Relaxed point defects in Y3BiO6 (R-3)

Each is one defect in a periodic cell, named by the atoms that it adds and removes. Nearby atoms may have rearranged, and its site needn't be the most stable one. Unless it was free, the lattice is the bulk crystal's, which may come from another functional.

One interstitial Li atom (Bi6LiO36Y18, charge -1), loosely relaxed in r2SCAN:
61
Lattice="4.8427 -8.3878 0 -4.8427 -8.3878 0 0 0 -11.4816" pbc="T T T"
Bi 0.02 -0.038 -11.423
O -1.212 -12.843 -10.735
O 2.051 -11.462 -10.74
O -0.797 -9.336 -10.738
Y 0.941 -7.834 -10.116
Y -2.363 -5.323 -10.111
Y 1.467 -3.714 -10.111
O 3.164 -8.178 -9.872
O -3.774 -7.075 -9.855
O 0.654 -1.62 -9.833
Bi 0.014 -11.214 -9.605
O -1.015 -6.979 -9.317
O 1.71 -5.838 -9.324
O -0.647 -4.053 -9.313
Y -0.913 -14.536 -9.114
Y 3.355 -10.356 -9.112
Y -2.395 -8.747 -9.108
O 0.897 -13.095 -8.498
O -2.049 -11.038 -8.484
O 1.204 -9.502 -8.49
Bi 0.017 -5.626 -7.719
Li 0.013 -0.029 -7.133
O -0.876 -14.921 -6.97
O 3.661 -10.127 -6.966
O -2.746 -8.6 -6.96
Y 0.898 -13.471 -6.307
Y -2.381 -10.857 -6.292
Y 1.525 -9.321 -6.295
O 0.64 -7.207 -6.168
O -1.672 -5.37 -6.191
O 1.074 -4.293 -6.161
O -1.036 -12.565 -5.46
O 1.709 -11.456 -5.473
O -0.631 -9.631 -5.452
Y -1.463 -7.516 -5.336
Y 2.398 -5.957 -5.334
Y -0.89 -3.392 -5.337
O 2.549 -8.248 -4.568
O -3.506 -6.508 -4.577
O 0.992 -2.109 -4.582
Bi 0.01 -0.023 -4.616
Bi 0.02 -11.219 -3.885
O -1.213 -7.361 -3.097
O 2.153 -5.822 -3.095
O -0.887 -3.696 -3.101
Y 2.519 -8.108 -2.359
Y -3.387 -6.557 -2.368
Y 0.905 -2.216 -2.375
O 0.637 -12.82 -2.258
O -1.686 -10.958 -2.285
O 1.085 -9.877 -2.259
Bi 0.01 -5.626 -2.031
O -0.665 -15.168 -1.387
Y -1.469 -13.087 -1.443
Y 2.379 -11.56 -1.45
O 3.777 -9.827 -1.423
Y -0.866 -8.996 -1.449
O -3.066 -8.66 -1.427
O 0.876 -7.47 -0.831
O -2.013 -5.45 -0.83
O 1.182 -3.941 -0.827

One interstitial Li atom (Bi6LiO36Y18, charge -3), loosely relaxed in r2SCAN:
61
Lattice="4.8427 -8.3878 0 -4.8427 -8.3878 0 0 0 -11.4816" pbc="T T T"
Bi -4.823 -8.381 -11.364
O -1.196 -12.838 -10.704
O 2.025 -11.401 -10.704
O -0.834 -9.321 -10.712
Y 0.943 -7.824 -10.14
Y -2.409 -5.299 -10.115
Y 1.463 -3.657 -10.125
O 3.161 -8.151 -9.805
O 0.643 -1.571 -9.772
O -3.799 -7.054 -9.724
Bi 0.002 -11.181 -9.586
O -1.028 -6.953 -9.375
O 1.696 -5.809 -9.358
O -0.661 -4.015 -9.374
Y -0.942 -14.5 -9.081
Y 3.347 -10.335 -9.094
Y -2.392 -8.711 -9.08
O 0.839 -13.049 -8.475
O -2.047 -10.976 -8.47
O 1.211 -9.509 -8.483
Bi -0.004 -5.592 -7.795
Li -4.803 -8.359 -7.135
O 3.668 -10.118 -6.955
O -0.905 -14.902 -6.946
O -2.765 -8.545 -6.943
Y 0.857 -13.447 -6.293
Y -2.385 -10.796 -6.285
Y 1.536 -9.312 -6.295
O 0.68 -7.218 -6.342
O -1.749 -5.357 -6.331
O 1.077 -4.198 -6.331
O -1.087 -12.527 -5.481
O 1.714 -11.459 -5.49
O -0.614 -9.564 -5.488
Y -1.413 -7.426 -5.338
Y 2.298 -5.895 -5.337
Y -0.881 -3.446 -5.337
Bi 4.835 -8.392 -4.608
O 2.513 -8.201 -4.555
O -3.514 -6.482 -4.567
O 0.991 -2.101 -4.563
Bi 0.009 -11.181 -3.867
O -1.329 -7.506 -3.101
O 2.333 -5.783 -3.1
O -1.002 -3.476 -3.101
Bi 0.002 -5.591 -2.874
O 0.57 -12.776 -2.315
O -1.66 -10.884 -2.32
O 1.097 -9.904 -2.292
Y 2.54 -8.109 -2.302
Y -3.44 -6.535 -2.317
Y 0.906 -2.144 -2.31
Y -1.525 -13.024 -1.42
Y 2.362 -11.588 -1.413
Y -0.832 -8.939 -1.421
O -3.079 -8.637 -1.351
O -0.674 -15.134 -1.326
O 3.763 -9.789 -1.302
O 0.994 -7.665 -0.79
O -2.322 -5.424 -0.767
O 1.311 -3.681 -0.774

One interstitial Li atom (Bi6LiO36Y18, charge -2, atomic moments summing to 0.8 μB), loosely relaxed in r2SCAN:
61
Lattice="4.8427 -8.3878 0 -4.8427 -8.3878 0 0 0 -11.4816" pbc="T T T"
Bi 0.039 -0.086 -11.445
O -1.205 -12.768 -10.76
O 2.087 -11.45 -10.72
O -0.826 -9.354 -10.738
Y 0.932 -7.845 -10.137
Y -2.343 -5.323 -10.079
Y 1.469 -3.7 -10.117
O 3.16 -8.208 -9.923
O -3.764 -7.092 -9.907
O 0.65 -1.627 -9.779
Bi 0.015 -11.205 -9.588
O 1.719 -5.845 -9.479
O -1.02 -6.993 -9.314
O -0.633 -4.06 -9.253
Y -0.918 -14.539 -9.213
Y 3.356 -10.349 -9.086
Y -2.402 -8.751 -9.086
O 0.892 -13.115 -8.53
O -2.034 -11.043 -8.467
O 1.202 -9.476 -8.488
Bi 0.09 -5.666 -7.706
O -0.961 -14.872 -7.098
Li -0.019 -0.04 -7.052
O 3.667 -10.081 -6.957
O -2.748 -8.594 -6.952
Y 0.892 -13.499 -6.332
Y -2.405 -10.865 -6.252
Y 1.507 -9.349 -6.283
O -1.64 -5.385 -6.33
O 1.093 -4.333 -6.175
O 0.639 -7.231 -6.109
O 1.705 -11.504 -5.563
O -1.025 -12.58 -5.418
O -0.655 -9.657 -5.408
Y -0.869 -3.372 -5.368
Y -1.472 -7.515 -5.311
Y 2.444 -6.028 -5.298
O 0.936 -2.179 -4.63
Bi -0.043 -16.457 -4.542
O 2.437 -8.428 -4.5
O -3.292 -6.341 -4.529
Bi 0.063 -11.239 -3.888
O -1.16 -7.356 -3.056
O 2.105 -5.842 -3.063
O -0.923 -3.736 -3.121
Y 0.902 -2.193 -2.472
O -1.681 -10.962 -2.374
Y 2.504 -8.111 -2.34
Y -3.382 -6.529 -2.329
O 0.624 -12.818 -2.203
O 1.076 -9.901 -2.178
Bi 0.007 -5.617 -2.018
Y -1.485 -13.075 -1.454
O 3.788 -9.828 -1.501
Y -0.866 -9.012 -1.453
O -3.059 -8.664 -1.458
Y 2.387 -11.563 -1.431
O -0.688 -15.151 -1.25
O 0.85 -7.484 -0.829
O -2.021 -5.444 -0.794
O 1.193 -3.872 -0.838

One interstitial Li atom (Bi16LiO96Y48, charge +1), relaxed in r2SCAN:
161
Lattice="9.6854 5.5919 7.6544 -9.6854 5.5919 7.6544 0 -11.1838 7.6544" pbc="T T T"
Li 0.445 -2.75 3.67
O -1.067 -1.77 4.499
O 2.095 -0.182 4.649
O -0.875 1.868 4.607
O 1.013 -4.132 5.223
Y -3.376 -0.881 5.229
Y 0.897 3.38 5.233
Y 2.557 -2.427 5.355
O -4.201 1.217 5.399
O 3.132 3.044 5.413
Bi 0.009 0.014 5.744
O -3.119 -3.003 6.03
O 4.246 -1.164 6.146
O -1.07 4.231 6.068
Y -0.919 -3.388 6.247
Y 3.39 0.936 6.246
Y -2.488 2.479 6.236
O 0.883 -1.903 6.879
O -2.073 0.188 6.858
O 1.184 1.687 6.862
Bi -4.831 -2.789 7.65
Bi -9.658 5.571 7.641
O 2.036 -5.767 8.422
O -0.872 -3.709 8.44
O -6.045 1.125 8.429
O 3.627 1.148 8.447
O -2.871 2.604 8.449
O 6.917 2.585 8.412
O 3.954 4.703 8.431
O -1.217 -7.267 8.466
O -5.746 4.67 8.456
Y -8.199 1.866 9.003
Y 5.709 6.217 9.041
Y 2.448 -8.057 9.061
Y -3.389 -6.473 9.072
Y 0.907 -2.217 9.074
Y -2.403 0.316 9.064
Y 7.311 0.341 9.074
Y 1.435 1.907 9.064
O 7.951 5.861 9.133
Y -3.956 6.175 9.074
O 1.038 -9.837 9.228
O -4.209 -4.37 9.237
O 3.158 -2.549 9.209
O -3.809 -1.44 9.247
O 0.628 4.011 9.239
O -1.721 5.832 9.223
O 5.901 -1.421 9.258
O -9.097 3.971 9.361
Bi -0.013 -5.582 9.587
Bi -4.855 2.799 9.601
Bi 4.792 2.807 9.559
O -8.005 -0.234 9.841
O -3.159 -8.605 9.901
O 4.177 -6.787 9.871
O -1.063 -1.349 9.894
O 1.687 -0.223 9.888
O -0.681 1.596 9.869
O -5.916 7.041 9.909
O 3.765 7.062 9.893
O 9.073 1.638 10.043
Y 8.075 3.759 9.957
Y -0.923 -8.964 10.054
Y 3.362 -4.682 10.057
Y -2.473 -3.114 10.077
Y -5.768 -0.572 10.06
Y 3.92 -0.56 10.062
Y -1.488 3.706 10.06
Y -7.331 5.273 10.092
Y 2.358 5.291 10.054
O 0.855 -7.488 10.694
O -2.087 -5.385 10.705
O 1.206 -3.875 10.693
O -3.991 0.905 10.696
O 5.697 0.93 10.681
O 2.772 2.997 10.681
O -3.657 4.496 10.7
O 6.042 4.554 10.688
O -7.075 2.973 10.787
Bi 4.826 -8.362 11.468
Bi -0.013 0.005 11.475
O -1.204 3.908 12.246
O -0.871 7.486 12.245
O -6.05 -4.475 12.267
O 3.625 -4.483 12.256
O -2.777 -2.981 12.27
O 6.958 -2.984 12.276
O -5.741 -0.891 12.261
O 3.971 -0.877 12.251
O 2.077 5.406 12.255
Y -2.392 -5.261 12.898
Y 7.307 -5.263 12.909
Y -8.215 -3.684 12.901
Y 1.459 -3.683 12.889
Y -3.942 0.58 12.898
Y 5.757 0.588 12.877
Y 2.472 3.126 12.887
Y -3.36 4.712 12.898
Y 0.904 8.973 12.867
O -1.706 0.239 13.048
O 1.054 1.363 13.04
O -4.194 6.82 13.032
O -3.805 -7.027 13.066
O 5.889 -7.021 13.061
O -9.048 -1.584 13.146
O 0.638 -1.572 13.051
O 8 0.226 13.062
O 3.135 8.629 13.057
Bi -4.846 -2.79 13.396
Bi 4.835 -2.779 13.366
Bi -0.002 5.592 13.368
O -7.988 -5.815 13.69
O 1.681 -5.816 13.717
O -0.655 -3.995 13.731
O 3.801 1.459 13.722
O -3.145 2.568 13.692
O 4.215 4.396 13.713
O -1.053 9.836 13.719
O 9.048 -4.019 13.804
O -5.9 1.444 13.777
Y -5.764 -6.165 13.9
Y 3.92 -6.152 13.882
Y -1.475 -1.885 13.891
Y 8.203 -1.901 13.933
Y -7.319 -0.31 13.889
Y 2.377 -0.305 13.884
Y -0.914 2.224 13.874
Y 3.379 6.498 13.875
Y -2.463 8.069 13.864
O -4.003 -4.679 14.529
O 5.674 -4.654 14.504
O -6.899 -2.579 14.522
O 2.785 -2.585 14.502
O -3.645 -1.086 14.525
O 6.036 -1.09 14.523
O 0.865 3.708 14.488
O -2.062 5.797 14.522
O 1.19 7.295 14.498
Bi -0.013 -5.589 15.298
Bi -4.784 2.797 15.352
O -1.211 -1.678 16.093
O 2.062 -0.173 16.082
O -0.873 1.882 16.071
Y 2.454 -2.454 16.704
Y -3.38 -0.886 16.722
Y 0.911 3.365 16.672
O 3.147 3.035 16.846
O 1.036 -4.226 16.863
O -4.186 1.222 16.931
Bi -0.008 0.007 17.221
O -1.057 4.248 17.476
O -3.164 -3.02 17.55
O 4.182 -1.192 17.555
Y -0.925 -3.365 17.707
Y 3.364 0.913 17.72
Y -2.442 2.475 17.737
O 0.861 -1.887 18.331
O -2.061 0.197 18.362
O 1.192 1.736 18.355
Bi 4.829 -2.773 19.128
Bi -0.012 5.497 19.123

One interstitial Li atom (Bi16LiO96Y48, atomic moments summing to 0.8 μB), relaxed in r2SCAN:
161
Lattice="9.6854 5.5919 7.6544 -9.6854 5.5919 7.6544 0 -11.1838 7.6544" pbc="T T T"
Bi 0.001 -0.002 0.022
Li 0.001 0 4.233
O -1.13 -1.608 4.587
O 1.958 -0.176 4.587
O -0.826 1.784 4.585
Y 2.432 -2.431 5.196
Y -3.32 -0.89 5.196
Y 0.89 3.319 5.196
O 1.04 -4.242 5.305
O -4.192 1.22 5.307
O 3.154 3.019 5.308
O -3.11 -3.008 5.993
O 4.161 -1.19 5.994
O -1.048 4.197 5.992
Y -0.895 -3.359 6.209
Y 3.358 0.903 6.21
Y -2.46 2.454 6.21
Bi 0.001 -0.002 6.782
O 0.995 -2.046 6.968
O -2.266 0.165 6.967
O 1.274 1.88 6.969
Bi 4.751 -2.765 7.67
Bi -4.769 -2.73 7.669
Bi 0.02 5.494 7.669
O -1.23 -7.289 8.433
O 2.082 -5.78 8.445
O -0.902 -3.65 8.435
O 3.614 1.044 8.435
O -6.047 1.086 8.445
O -2.708 2.607 8.436
O 6.929 2.579 8.433
O -5.698 4.712 8.433
O 3.966 4.693 8.446
Y 2.469 -8.06 9.079
Y -3.393 -6.479 9.058
Y 7.308 0.299 9.058
Y -8.214 1.893 9.079
Y -3.913 6.177 9.058
Y 5.747 6.167 9.079
O -4.191 -4.369 9.232
Y 0.909 -2.253 9.19
O 5.879 -1.446 9.233
Y -2.404 0.341 9.19
Y 1.498 1.913 9.191
O -1.688 5.814 9.234
O 1.05 -9.834 9.277
O -9.04 4.009 9.281
O 7.994 5.824 9.279
O 3.131 -2.57 9.389
O -3.79 -1.425 9.389
O 0.661 3.995 9.389
Bi -0.024 -5.598 9.54
Bi -4.835 2.82 9.539
Bi 4.861 2.777 9.54
O -3.17 -8.617 9.912
O 4.203 -6.804 9.935
O -7.993 -0.237 9.937
O 9.049 1.561 9.914
O 3.793 7.041 9.938
O -5.875 7.055 9.916
O -1.057 -1.364 10.005
O 1.712 -0.234 10.004
O -0.651 1.599 10.006
Y -0.941 -8.933 10.065
Y 3.364 -4.708 10.1
Y -2.466 -3.125 10.107
Y -5.758 -0.559 10.099
Y 3.94 -0.573 10.108
Y -1.473 3.698 10.107
Y 8.208 3.65 10.067
Y -7.264 5.282 10.067
Y 2.395 5.266 10.1
O 0.829 -7.449 10.659
O -2.067 -5.419 10.706
O 5.726 0.919 10.706
O -6.864 3.007 10.659
O 6.04 4.443 10.66
O -3.659 4.497 10.706
O 1.157 -3.947 10.753
O -3.996 0.973 10.751
O 2.84 2.975 10.751
Bi -4.863 -8.351 11.481
Bi 0.002 -0.001 11.544
Bi -4.8 8.388 11.481
O -6.04 -4.507 12.25
O -0.883 7.484 12.25
O 3.63 -4.504 12.29
O -2.731 -3.024 12.311
O 6.926 -2.979 12.25
O -5.713 -0.892 12.29
O 3.986 -0.854 12.311
O -1.252 3.879 12.311
O 2.084 5.395 12.291
Y -2.362 -5.288 12.916
Y 7.301 -5.262 12.908
Y -8.206 -3.692 12.907
Y 1.465 -3.72 12.946
Y -3.953 0.592 12.945
Y 5.761 0.598 12.915
Y 2.49 3.128 12.946
Y -3.397 4.689 12.915
Y 0.907 8.952 12.907
O -3.782 -7.046 13.106
O 5.891 -7.03 13.102
O -9.033 -1.588 13.101
O 0.645 -1.611 13.111
O -1.715 0.247 13.108
O 7.994 0.246 13.106
O 1.073 1.363 13.108
O -4.21 6.798 13.104
O 3.143 8.616 13.099
Bi -4.83 -2.805 13.391
Bi 4.846 -2.782 13.391
Bi -0.014 5.586 13.392
O 1.696 -5.859 13.731
O -7.992 -5.825 13.739
O 9.042 -4.01 13.743
O -5.919 1.461 13.731
O 4.226 4.397 13.729
O -1.047 9.833 13.741
O -3.181 2.571 13.849
Y -5.752 -6.163 13.896
Y 3.925 -6.179 13.896
O -0.634 -4.041 13.851
Y -1.461 -1.908 13.927
Y 8.213 -1.902 13.896
Y -7.312 -0.31 13.896
Y 2.383 -0.313 13.927
O 3.818 1.469 13.853
Y -0.92 2.219 13.927
Y 3.389 6.487 13.896
Y -2.461 8.062 13.896
O -3.98 -4.678 14.519
O 5.706 -4.666 14.538
O -6.894 -2.609 14.537
O 2.8 -2.594 14.527
O -3.643 -1.125 14.527
O 6.042 -1.108 14.518
O 0.848 3.718 14.527
O -2.062 5.785 14.518
O 1.189 7.276 14.538
O -1.174 -1.644 16.115
O 2.011 -0.196 16.115
O -0.835 1.837 16.114
Y 2.461 -2.477 16.718
Y -3.374 -0.892 16.718
Y 0.916 3.368 16.718
O 1.059 -4.272 16.812
O -4.228 1.218 16.814
O 3.171 3.051 16.814
Bi 0 -0.001 17.274
O -3.116 -3.029 17.484
O 4.182 -1.185 17.484
O -1.064 4.212 17.484
Y -0.893 -3.387 17.697
Y 3.38 0.919 17.697
Y -2.485 2.466 17.697
O 0.891 -1.95 18.358
O -2.132 0.201 18.359
O 1.242 1.746 18.359
Bi -0.021 5.554 19.135
